Relaxed point defects in AlGa4N5 (P-4m2)

Each is one defect in a periodic cell, named by the atoms that it adds and removes. Nearby atoms may have rearranged, and its site needn't be the most stable one. Unless it was free, the lattice is the bulk crystal's, which may come from another functional.

Ga in place of one N atom (Al16Ga65N79, charge +2, atomic moments summing to 1.5 μB), loosely relaxed in r2SCAN+rVV10:
160
Lattice="6.3157 6.3157 0 -6.3157 6.3157 0 0 0 22.2954" pbc="T T T"
Al 0 1.578 1.016
Al -3.167 4.74 0.993
Al 0.011 4.731 0.993
Al 3.148 4.73 0.993
Al -3.157 7.893 1.016
Al 0.011 7.893 1.004
Al 3.148 7.893 1.004
Al 0.011 11.056 0.993
N -1.578 4.735 2.027
N -1.579 11.051 2.027
N -4.736 4.736 2.066
N 1.579 4.734 2.066
N -4.736 7.893 2.083
N -1.566 7.893 2.069
N 1.58 7.893 2.078
N 4.725 7.893 2.069
Ga -1.631 3.182 3.144
Ga -1.525 6.288 3.144
Ga 4.685 6.288 3.144
Ga -1.526 9.498 3.144
Ga 1.579 3.159 3.185
Ga -4.736 6.311 3.185
Ga 1.579 6.307 3.188
Ga 1.579 9.479 3.187
N -0.042 3.201 4.293
N 3.201 3.202 4.293
N -3.114 6.267 4.291
N -0.043 12.582 4.291
N 0.012 6.306 4.353
N 3.147 6.307 4.353
N 0.012 9.479 4.353
N 3.147 9.479 4.353
Ga -0.334 1.574 5.244
Ga -2.822 7.891 5.242
Ga -3.143 4.736 5.481
Ga -0.015 4.734 5.482
Ga 3.174 4.734 5.482
Ga 0.06 7.893 5.458
Ga 3.099 7.893 5.458
Ga -0.014 11.052 5.481
Ga 1.578 1.587 6.55
N -1.579 4.736 6.629
N 1.579 4.714 6.636
N -4.736 4.756 6.636
N -1.496 7.894 6.627
N 1.579 7.894 6.637
N 4.655 7.893 6.627
N -1.579 11.052 6.629
Ga -1.593 3.162 7.763
Ga -1.564 6.31 7.763
Ga 1.579 6.347 7.799
Ga 4.722 6.31 7.763
Ga 1.579 9.441 7.799
Ga -1.564 9.478 7.764
Ga 1.579 3.434 8.075
Ga -4.737 6.038 8.07
N -3.156 3.158 8.908
N -0.002 6.316 8.908
N 3.16 6.316 8.907
N -0.002 9.473 8.908
N -0.059 3.186 8.965
N -3.101 6.29 8.962
N 6.258 6.289 8.963
N -3.099 9.502 8.965
Ga -0.014 1.579 10.086
Ga -3.13 4.688 10.112
Ga -0.029 4.787 10.113
Ga 3.186 4.787 10.113
Ga -3.144 7.895 10.086
Ga 0 7.895 10.062
Ga 3.158 7.895 10.062
Ga -0.028 11.003 10.112
N 1.579 1.579 11.162
N -1.58 4.737 11.218
N 1.579 4.744 11.173
N 4.737 4.737 11.218
N -1.57 7.894 11.182
N 1.579 7.895 11.167
N 4.727 7.894 11.182
N 1.579 11.046 11.173
Ga -1.578 3.147 12.342
Ga 1.579 3.158 12.318
Ga -4.737 6.315 12.318
Ga -1.58 6.327 12.342
Ga 1.579 6.326 12.327
Ga 4.738 6.327 12.342
Ga -1.58 9.462 12.342
Ga 1.579 9.464 12.326
N 0.007 3.154 13.429
N 3.151 3.154 13.429
N -6.309 6.319 13.429
N -3.165 6.319 13.43
N 0.003 6.318 13.433
N 3.154 6.318 13.433
N 0.003 9.471 13.433
N 3.154 9.471 13.433
Ga 0.005 1.579 14.572
Ga -3.161 4.737 14.566
Ga 0.003 4.736 14.566
Ga 3.155 4.736 14.566
Ga -3.163 7.895 14.572
Ga 0.003 7.894 14.574
Ga 3.155 7.894 14.574
Ga 0.003 11.053 14.566
N -1.578 1.579 15.676
N 1.579 1.579 15.684
N -4.737 4.737 15.678
N -1.579 4.736 15.672
N 1.579 4.736 15.678
N 4.737 4.736 15.672
N -1.58 7.894 15.676
N 1.579 7.894 15.684
Ga -1.579 3.159 16.804
Ga 1.579 3.159 16.809
Ga -4.737 6.314 16.809
Ga -1.579 6.314 16.804
Ga 1.579 6.313 16.808
Ga 4.736 6.314 16.804
Ga -1.579 9.475 16.804
Ga 1.579 9.475 16.808
N -3.157 3.159 17.923
N -0.002 3.159 17.923
N 3.16 3.159 17.923
N -3.156 6.314 17.922
N -0.001 6.314 17.923
N 3.159 6.314 17.923
N 6.314 6.314 17.923
N -0.001 9.474 17.923
Ga -0.002 1.578 19.042
Ga -3.156 4.737 19.047
Ga -0.001 4.736 19.047
Ga 3.159 4.736 19.047
Ga -3.156 7.894 19.042
Ga -0.001 7.894 19.043
Ga 3.159 7.894 19.043
Ga -0.001 11.052 19.047
N 1.579 1.578 20.175
N -4.737 4.738 20.184
N -1.579 4.736 20.189
N 1.579 4.733 20.185
N 4.737 4.736 20.189
N -1.578 7.894 20.184
N 1.579 7.894 20.179
N 4.736 7.894 20.184
Al -1.579 3.155 21.212
Al 1.579 3.15 21.205
Al -4.736 6.321 21.205
Al -1.579 6.317 21.212
Al 1.579 6.316 21.204
Al 4.737 6.317 21.212
Al -1.579 9.471 21.212
Al 1.579 9.472 21.203
N 0.004 0.006 22.272
N 0.004 3.149 22.271
N -3.161 6.322 22.272
N 0.004 6.316 22.27
N 3.154 6.315 22.27
N -3.161 9.465 22.271
N 0.004 9.471 22.27
N 3.154 9.471 22.27

Ga in place of one N atom (Al16Ga65N79, charge +4), loosely relaxed in r2SCAN+rVV10:
160
Lattice="6.3157 6.3157 0 -6.3157 6.3157 0 0 0 22.2954" pbc="T T T"
Al -0.004 1.579 1.002
Al -3.168 4.74 0.991
Al 0.001 4.744 0.998
Al 3.148 4.734 0.991
Al -3.161 7.895 1.002
Al 0.001 7.895 1.007
Al 3.146 7.895 1.002
Al 0.001 11.046 0.998
N 1.573 1.579 2.087
N 1.579 4.746 2.082
N -1.589 4.753 2.068
N -1.585 7.895 2.088
N 1.576 7.895 2.091
N 4.733 7.895 2.085
N -1.589 11.037 2.068
N 1.579 11.043 2.082
Ga -1.622 3.184 3.134
Ga 4.693 6.29 3.134
Ga 1.585 3.168 3.152
Ga -4.73 6.306 3.152
Ga -1.559 6.315 3.17
Ga 1.571 6.319 3.187
Ga -1.559 9.475 3.17
Ga 1.571 9.471 3.187
N -0.009 3.212 4.313
N -0.009 12.578 4.313
N -3.148 3.155 4.359
N 3.135 3.167 4.359
N -3.18 6.307 4.359
N -0.005 6.316 4.362
N 3.168 6.319 4.359
N -0.005 9.474 4.362
Ga -0.217 1.579 5.126
Ga -2.943 7.895 5.317
Ga 3.114 7.895 5.436
Ga -3.151 4.727 5.45
Ga 3.165 4.747 5.45
Ga -0.015 4.756 5.471
Ga 0.02 7.895 5.453
Ga -0.014 11.034 5.471
N -1.59 4.761 6.616
N 1.583 4.794 6.602
N -1.584 7.895 6.637
N 1.589 7.895 6.62
N -1.59 11.029 6.616
N 1.583 10.995 6.602
N -1.513 1.579 6.673
Ga 0.348 1.579 7.515
Ga -1.696 3.269 7.779
Ga 4.62 6.205 7.779
Ga -1.557 6.324 7.767
Ga 1.559 6.372 7.782
Ga 1.559 9.417 7.782
Ga -1.557 9.466 7.767
Ga 1.713 3.512 7.934
Ga -4.603 5.96 7.935
N -0.003 0.061 8.849
N -0.003 3.098 8.849
N -3.098 6.302 8.942
N -0.002 6.31 8.896
N 3.127 6.313 8.917
N -3.099 9.488 8.942
N -0.002 9.479 8.896
N 3.127 9.477 8.917
Ga -3.134 4.706 10.126
Ga 0.004 4.79 10.105
Ga 3.182 4.768 10.126
Ga -3.146 7.895 10.09
Ga -0.001 7.895 10.073
Ga 3.148 7.895 10.08
Ga 0.004 10.999 10.106
Ga -0.006 1.579 10.22
N -4.733 4.747 11.161
N -1.557 4.72 11.175
N 1.583 4.727 11.161
N -4.715 7.895 11.181
N -1.573 7.895 11.164
N 1.575 7.895 11.159
N 4.712 7.895 11.187
N -1.557 11.069 11.175
Ga -1.569 6.324 12.34
Ga 1.578 6.326 12.336
Ga -1.569 9.465 12.339
Ga 1.578 9.464 12.336
Ga -1.577 3.159 12.364
Ga 1.587 3.165 12.352
Ga -4.729 6.309 12.352
Ga 4.739 6.315 12.363
N 0.008 3.156 13.425
N -6.308 6.318 13.425
N -3.148 6.313 13.418
N 0.005 6.315 13.42
N 3.154 6.313 13.42
N -3.148 9.477 13.418
N 0.005 9.474 13.42
N 3.154 9.476 13.42
Ga 0.005 1.579 14.584
Ga -3.156 4.737 14.579
Ga 0.003 4.74 14.579
Ga 3.159 4.737 14.579
Ga -3.152 7.895 14.575
Ga 0.003 7.895 14.577
Ga 3.156 7.895 14.578
Ga 0.003 11.05 14.579
N -1.579 1.579 15.67
N -4.735 4.738 15.672
N -1.577 4.737 15.67
N 1.581 4.736 15.672
N -4.73 7.895 15.671
N -1.576 7.895 15.671
N 1.58 7.895 15.672
N -1.577 11.053 15.67
Ga -1.58 3.159 16.81
Ga 1.58 3.158 16.811
Ga -4.735 6.316 16.811
Ga -1.578 6.316 16.81
Ga 1.579 6.315 16.811
Ga 4.736 6.315 16.809
Ga -1.579 9.474 16.81
Ga 1.579 9.474 16.811
N -0.001 0.001 17.92
N -3.158 3.158 17.922
N 0 3.158 17.92
N 3.158 3.158 17.922
N -3.157 6.316 17.922
N 0 6.315 17.922
N 3.158 6.316 17.922
N 0 9.474 17.922
Ga -0.003 1.579 19.043
Ga -3.159 4.737 19.046
Ga -0.002 4.736 19.045
Ga 3.157 4.737 19.046
Ga -3.159 7.895 19.045
Ga -0.002 7.895 19.044
Ga 3.157 7.895 19.045
Ga -0.002 11.053 19.045
N -1.58 1.579 20.19
N 1.574 1.579 20.187
N -1.581 4.737 20.191
N 1.576 4.737 20.189
N 4.735 4.737 20.191
N -1.581 7.895 20.188
N 1.577 7.895 20.187
N 1.576 11.053 20.189
Al -1.581 3.158 21.208
Al 1.574 3.157 21.205
Al -4.742 6.317 21.205
Al -1.582 6.318 21.207
Al 1.576 6.318 21.205
Al 4.734 6.316 21.208
Al -1.582 9.472 21.207
Al 1.576 9.472 21.205
N -0.003 3.159 22.289
N 3.151 3.155 22.281
N -3.164 6.32 22.281
N -0.002 6.32 22.283
N 3.155 6.317 22.284
N 6.313 6.315 22.289
N -0.002 9.47 22.283
N 3.155 9.473 22.284

Ga in place of one N atom (Al16Ga65N79, charge -2), loosely relaxed in r2SCAN+rVV10:
160
Lattice="6.3157 6.3157 0 -6.3157 6.3157 0 0 0 22.2954" pbc="T T T"
Al -3.12 4.711 0.985
Al -0.001 4.73 1.02
Al 3.118 4.711 0.985
Al -3.119 7.923 0.985
Al -0.001 7.903 1.02
Al 3.118 7.922 0.984
Al 0 1.581 1.059
Al 0 11.054 1.059
N -1.647 1.656 1.974
N 1.645 1.657 1.976
N -1.567 4.738 2.047
N 1.566 4.739 2.047
N -1.567 7.896 2.047
N 1.566 7.895 2.046
N -1.646 10.977 1.973
N 1.645 10.977 1.975
Ga -4.556 6.32 3.091
Ga 4.553 6.319 3.087
Ga -1.573 3.155 3.234
Ga 1.574 3.156 3.234
Ga -1.53 6.317 3.207
Ga 1.526 6.318 3.207
Ga -1.572 9.48 3.235
Ga 1.573 9.478 3.234
N -3.157 3.159 4.367
N 3.159 3.16 4.367
N 0.001 3.296 4.363
N -3.033 6.317 4.365
N -0.002 6.314 4.363
N 3.03 6.318 4.363
Ga 6.313 6.314 4.372
N 0.001 9.332 4.364
Ga -3.168 4.745 5.497
Ga 3.17 4.747 5.497
Ga 0.001 4.793 5.522
Ga 0.001 7.833 5.523
Ga -3.167 7.889 5.497
Ga 3.168 7.888 5.498
Ga 0.001 1.775 5.629
Ga 0.002 10.854 5.633
N -1.649 1.653 6.744
N 1.65 1.653 6.743
N -1.579 4.751 6.669
N 1.58 4.751 6.669
N -1.578 7.881 6.669
N 1.579 7.88 6.669
N -1.648 10.977 6.745
N 1.65 10.977 6.745
Ga -4.739 6.316 7.742
Ga 4.741 6.315 7.743
Ga -1.611 3.204 7.827
Ga 1.611 3.204 7.827
Ga -1.588 6.315 7.788
Ga 1.589 6.315 7.789
Ga -1.611 9.427 7.829
Ga 1.612 9.426 7.829
N 0 3.177 8.942
N -6.315 6.315 8.906
N -3.163 6.316 8.937
N 0 6.315 8.933
N 3.164 6.315 8.938
N 0.001 9.454 8.942
N -3.157 3.157 9
N 3.158 3.157 9
Ga 0 1.576 10.019
Ga 0.001 11.054 10.02
Ga -3.168 4.75 10.057
Ga 0.001 4.745 10.052
Ga 3.169 4.75 10.057
Ga -3.169 7.881 10.058
Ga 0.001 7.886 10.052
Ga 3.17 7.881 10.057
N -1.564 1.572 11.187
N 1.565 1.572 11.187
N -1.579 4.744 11.191
N 1.58 4.744 11.191
N -1.579 7.887 11.191
N 1.581 7.888 11.191
N -1.565 11.059 11.187
N 1.566 11.059 11.187
Ga -1.576 3.156 12.288
Ga 1.577 3.156 12.288
Ga -4.745 6.315 12.3
Ga -1.578 6.316 12.304
Ga 1.579 6.316 12.304
Ga 4.746 6.315 12.3
Ga -1.576 9.475 12.288
Ga 1.577 9.475 12.288
N 0 0 13.44
N -3.157 3.158 13.42
N 0 3.158 13.427
N 3.158 3.158 13.42
N -3.162 6.316 13.429
N 0 6.316 13.436
N 3.162 6.316 13.429
N 0 9.473 13.426
Ga 0 1.582 14.546
Ga -3.158 4.734 14.54
Ga 0 4.734 14.545
Ga 3.158 4.734 14.54
Ga -3.158 7.897 14.54
Ga 0 7.897 14.545
Ga 3.158 7.897 14.54
Ga 0 11.05 14.547
N -1.581 1.582 15.668
N 1.581 1.582 15.668
N -4.735 4.735 15.668
N -1.581 4.735 15.667
N 1.581 4.735 15.667
N 4.735 4.735 15.668
N -1.581 7.897 15.667
N 1.581 7.897 15.667
Ga -1.582 3.158 16.793
Ga 1.581 3.158 16.793
Ga -4.735 6.316 16.787
Ga -1.582 6.316 16.788
Ga 1.581 6.316 16.788
Ga 4.734 6.316 16.787
Ga -1.582 9.474 16.793
Ga 1.581 9.474 16.793
N -0.001 0.001 17.895
N -3.158 3.159 17.912
N 0 3.155 17.904
N 3.158 3.158 17.912
N -3.158 6.316 17.906
N 0 6.316 17.898
N 3.157 6.316 17.906
N -0.001 9.477 17.904
Ga -0.001 1.572 19.035
Ga -3.161 4.74 19.046
Ga -0.001 4.737 19.032
Ga 3.16 4.74 19.046
Ga -3.16 7.893 19.046
Ga -0.001 7.895 19.032
Ga 3.159 7.893 19.046
Ga -0.001 11.061 19.034
N -4.745 4.749 20.158
N -1.574 4.737 20.154
N 1.573 4.737 20.154
N 4.743 4.749 20.158
N -4.744 7.885 20.158
N -1.574 7.896 20.155
N 1.572 7.895 20.155
N 4.743 7.885 20.159
Al -1.569 3.149 21.204
Al 1.567 3.149 21.204
Al -4.741 6.317 21.233
Al -1.572 6.316 21.207
Al 1.57 6.316 21.207
Al 4.741 6.317 21.234
Al -1.568 9.485 21.203
Al 1.567 9.485 21.203
N -3.159 3.159 22.187
N -0.001 3.159 22.241
N 3.157 3.159 22.187
N -3.143 6.317 22.237
N -0.001 6.316 22.245
N 3.141 6.317 22.236
N -0.001 9.474 22.241
N 0 0.002 22.274

Ga in place of one N atom (Al16Ga65N79, charge +3, atomic moments summing to 0.7 μB), loosely relaxed in r2SCAN+rVV10:
160
Lattice="6.3157 6.3157 0 -6.3157 6.3157 0 0 0 22.2954" pbc="T T T"
Al -0.018 1.579 1.012
Al -3.185 4.745 1.002
Al -0.019 4.744 1.014
Al 3.13 4.729 1.002
Al -3.175 7.895 1.013
Al -0.018 7.895 1.018
Al 3.129 7.895 1.007
Al -0.019 11.046 1.014
N 1.561 1.579 2.083
N 1.562 4.74 2.082
N 4.703 4.711 2.07
N -1.613 4.763 2.07
N -1.601 7.895 2.091
N 1.557 7.895 2.088
N 4.712 7.895 2.072
N 1.562 11.05 2.082
Ga -1.642 3.182 3.136
Ga 4.674 6.292 3.136
Ga 1.566 3.161 3.173
Ga -4.749 6.313 3.173
Ga -1.587 6.324 3.197
Ga 1.551 6.315 3.192
Ga -1.587 9.466 3.197
Ga 1.551 9.475 3.192
N -0.047 3.209 4.29
N 3.141 6.316 4.345
N 3.141 9.475 4.345
N -0.047 12.58 4.289
N 3.117 3.148 4.379
N -3.199 6.327 4.379
N -0.019 6.313 4.365
N -0.019 9.476 4.365
Ga -0.232 1.578 5.175
Ga -3.149 4.727 5.445
Ga 3.167 4.747 5.445
Ga -3.035 7.896 5.446
Ga 3.076 7.895 5.434
Ga -0.011 4.739 5.469
Ga 0 7.895 5.458
Ga -0.011 11.051 5.469
N -1.586 4.759 6.616
N 1.592 4.783 6.605
N 1.556 7.894 6.623
N -1.586 11.031 6.615
N 1.592 11.007 6.605
N -1.558 7.895 6.657
N 4.646 7.895 6.658
Ga 0.427 1.578 7.407
Ga -1.689 3.236 7.751
Ga 4.626 6.238 7.751
Ga -1.525 6.318 7.772
Ga 1.577 6.361 7.776
Ga 1.577 9.427 7.776
Ga -1.524 9.472 7.772
Ga 1.797 3.454 7.899
Ga -4.521 6.017 7.902
N 0.028 0.073 8.805
N 0.028 3.085 8.805
N 0.025 6.309 8.904
N 3.142 6.311 8.922
N 0.026 9.481 8.904
N 3.142 9.479 8.922
N -3.045 6.285 8.98
N -3.044 9.505 8.981
Ga -3.115 4.696 10.127
Ga 0.025 4.767 10.07
Ga 3.2 4.778 10.127
Ga -3.124 7.895 10.091
Ga 0.014 7.895 10.069
Ga 3.159 7.895 10.069
Ga 0.024 11.022 10.071
Ga 0.011 1.579 10.16
N -1.58 1.579 11.171
N -4.723 4.75 11.161
N -1.529 4.709 11.175
N 1.592 4.725 11.161
N -4.71 7.895 11.171
N -1.553 7.895 11.177
N 1.589 7.895 11.166
N -1.529 11.081 11.175
Ga -1.561 3.151 12.35
Ga 1.594 3.161 12.338
Ga -4.722 6.313 12.339
Ga -1.554 6.315 12.33
Ga 1.585 6.321 12.326
Ga 4.755 6.324 12.35
Ga -1.554 9.475 12.33
Ga 1.585 9.469 12.326
N -3.15 3.159 13.417
N 0.018 3.152 13.43
N -6.297 6.322 13.43
N -3.139 6.312 13.414
N 0.016 6.313 13.426
N 3.166 6.315 13.417
N -3.139 9.478 13.414
N 0.016 9.476 13.426
Ga 0.012 1.579 14.583
Ga -3.149 4.737 14.572
Ga 0.01 4.737 14.576
Ga 3.167 4.737 14.572
Ga -3.144 7.895 14.567
Ga 0.009 7.895 14.574
Ga 3.162 7.895 14.572
Ga 0.01 11.053 14.576
N -1.574 1.579 15.673
N -4.727 4.737 15.674
N -1.572 4.736 15.673
N 1.589 4.736 15.674
N -4.722 7.895 15.674
N -1.571 7.895 15.673
N 1.586 7.895 15.675
N -1.572 11.053 15.673
Ga -1.578 3.158 16.811
Ga 1.584 3.158 16.811
Ga -4.731 6.316 16.811
Ga -1.577 6.316 16.81
Ga 1.582 6.315 16.812
Ga 4.737 6.315 16.811
Ga -1.577 9.474 16.81
Ga 1.582 9.474 16.812
N 0.001 0.001 17.921
N -3.157 3.158 17.926
N 0.001 3.158 17.921
N -3.156 6.315 17.926
N 0.001 6.315 17.923
N 3.159 6.316 17.926
N -3.156 9.474 17.926
N 0.001 9.474 17.923
Ga -0.007 1.579 19.047
Ga -0.006 4.736 19.049
Ga -0.005 7.895 19.048
Ga -0.006 11.053 19.049
Ga -3.163 4.737 19.052
Ga 3.153 4.737 19.052
Ga -3.163 7.895 19.051
Ga 3.153 7.895 19.051
N 1.569 1.579 20.188
N -1.585 4.737 20.191
N 1.571 4.736 20.19
N 4.731 4.737 20.191
N -1.584 7.895 20.189
N 1.572 7.895 20.189
N 4.731 7.895 20.191
N 1.571 11.054 20.19
Al -1.593 3.158 21.217
Al 1.562 3.157 21.213
Al -4.753 6.317 21.213
Al -1.592 6.317 21.215
Al 1.563 6.316 21.213
Al 4.723 6.316 21.217
Al -1.592 9.473 21.215
Al 1.563 9.473 21.213
N -0.016 3.161 22.289
N 3.14 3.153 22.278
N -3.176 6.321 22.278
N -0.015 6.319 22.285
N 3.141 6.314 22.283
N 6.3 6.314 22.289
N -0.015 9.471 22.285
N 3.141 9.476 22.283

Ga in place of one N atom (Al16Ga65N79, charge +1, atomic moments summing to 2.2 μB), loosely relaxed in r2SCAN+rVV10:
160
Lattice="6.3157 6.3157 0 -6.3157 6.3157 0 0 0 22.2954" pbc="T T T"
Al 0.002 1.578 1.025
Al -3.168 4.74 1.002
Al 0.01 4.732 1.002
Al 3.148 4.732 1.002
Al -3.159 7.894 1.025
Al 0.008 7.894 1.012
Al 3.151 7.894 1.012
Al 0.01 11.056 1.002
N -1.579 4.736 2.024
N 4.737 4.736 2.024
N 1.579 1.578 2.085
N -4.736 4.737 2.065
N 1.579 4.735 2.065
N -1.57 7.894 2.065
N 1.579 7.894 2.072
N 4.728 7.894 2.065
Ga -1.621 3.183 3.155
Ga 1.579 3.161 3.203
Ga -4.736 6.311 3.203
Ga -1.537 6.289 3.155
Ga 1.579 6.311 3.197
Ga 4.695 6.289 3.155
Ga -1.537 9.499 3.155
Ga 1.579 9.477 3.197
N -0.042 3.206 4.296
N 3.2 3.206 4.296
N -3.116 6.266 4.296
N 0.005 6.314 4.342
N 3.153 6.314 4.342
N 0.005 9.473 4.342
N 3.153 9.473 4.342
N -0.042 12.582 4.296
Ga -0.288 1.578 5.277
Ga -2.87 7.894 5.278
Ga -3.151 4.726 5.489
Ga -0.007 4.746 5.489
Ga 3.165 4.746 5.489
Ga 0.053 7.894 5.466
Ga 3.106 7.894 5.466
Ga -0.007 11.041 5.489
Ga 1.579 1.578 6.632
N -1.579 4.736 6.629
N 4.737 4.736 6.629
N 1.579 4.819 6.627
N -1.502 7.894 6.63
N 1.579 7.894 6.631
N 4.66 7.894 6.63
N 1.579 10.969 6.627
Ga -1.587 3.163 7.77
Ga -1.571 6.31 7.77
Ga 4.729 6.31 7.77
Ga 1.579 6.368 7.8
Ga 1.579 9.419 7.8
Ga -1.571 9.479 7.77
Ga 1.579 3.447 7.981
Ga -4.737 6.026 7.981
N -0.003 6.321 8.917
N 3.161 6.321 8.917
N -0.003 9.467 8.917
N 3.161 9.467 8.917
N -0.049 3.2 8.965
N -3.109 6.273 8.965
N 6.267 6.272 8.965
N -3.109 9.515 8.965
Ga -0.003 1.578 10.056
Ga -3.134 4.693 10.103
Ga -0.024 4.779 10.103
Ga 3.182 4.779 10.103
Ga -3.154 7.894 10.056
Ga -0.005 7.894 10.062
Ga 3.164 7.894 10.062
Ga -0.024 11.009 10.103
N -1.577 1.578 11.181
N 1.579 1.578 11.161
N -1.579 4.736 11.222
N 1.579 4.747 11.182
N 4.737 4.736 11.222
N -1.581 7.894 11.181
N 1.579 7.894 11.173
N 1.579 11.04 11.182
Ga -1.573 3.146 12.33
Ga 1.579 3.157 12.305
Ga -4.737 6.316 12.305
Ga -1.584 6.326 12.33
Ga 1.579 6.325 12.321
Ga 4.743 6.326 12.33
Ga -1.584 9.462 12.33
Ga 1.579 9.463 12.321
N 0.009 3.153 13.432
N 3.15 3.153 13.432
N -6.307 6.319 13.432
N -3.166 6.319 13.432
N 0.001 6.319 13.434
N 3.158 6.319 13.434
N 0 9.469 13.434
N 3.158 9.469 13.434
Ga 0.007 1.578 14.565
Ga -3.16 4.736 14.558
Ga 0.002 4.736 14.558
Ga 3.156 4.736 14.558
Ga -3.164 7.894 14.565
Ga 0.002 7.894 14.567
Ga 3.157 7.894 14.567
Ga 0.002 11.052 14.558
N -1.576 1.578 15.677
N 1.579 1.578 15.686
N -4.737 4.736 15.677
N -1.579 4.736 15.673
N 1.579 4.737 15.677
N 4.737 4.736 15.673
N -1.581 7.894 15.677
N 1.579 7.894 15.684
Ga -1.579 3.159 16.801
Ga 1.579 3.16 16.805
Ga -4.737 6.313 16.805
Ga -1.579 6.314 16.801
Ga 1.579 6.314 16.805
Ga 4.737 6.314 16.801
Ga -1.579 9.474 16.801
Ga 1.579 9.474 16.805
N -3.156 3.159 17.923
N -0.002 3.159 17.923
N 3.16 3.159 17.923
N -3.156 6.313 17.923
N -0.001 6.314 17.923
N 3.159 6.314 17.923
N 6.314 6.313 17.923
N -0.001 9.474 17.923
Ga -0.002 1.578 19.043
Ga -3.156 4.736 19.048
Ga -0.001 4.736 19.048
Ga 3.159 4.736 19.048
Ga -3.156 7.894 19.043
Ga -0.001 7.894 19.044
Ga 3.159 7.894 19.044
Ga -0.001 11.052 19.048
N -1.579 1.578 20.183
N 1.579 1.578 20.176
N -4.737 4.738 20.184
N -1.579 4.736 20.189
N 1.579 4.734 20.184
N 4.737 4.736 20.189
N -1.579 7.894 20.183
N 1.579 7.894 20.179
Al -1.578 3.155 21.217
Al 1.579 3.151 21.21
Al -4.737 6.321 21.21
Al -1.579 6.317 21.217
Al 1.579 6.316 21.209
Al 4.738 6.317 21.217
Al -1.579 9.471 21.217
Al 1.579 9.472 21.209
N 0.005 0.006 22.27
N 0.004 3.15 22.27
N -3.162 6.322 22.27
N 0.004 6.316 22.268
N 3.155 6.316 22.268
N -3.162 9.466 22.27
N 0.004 9.472 22.268
N 3.155 9.471 22.268
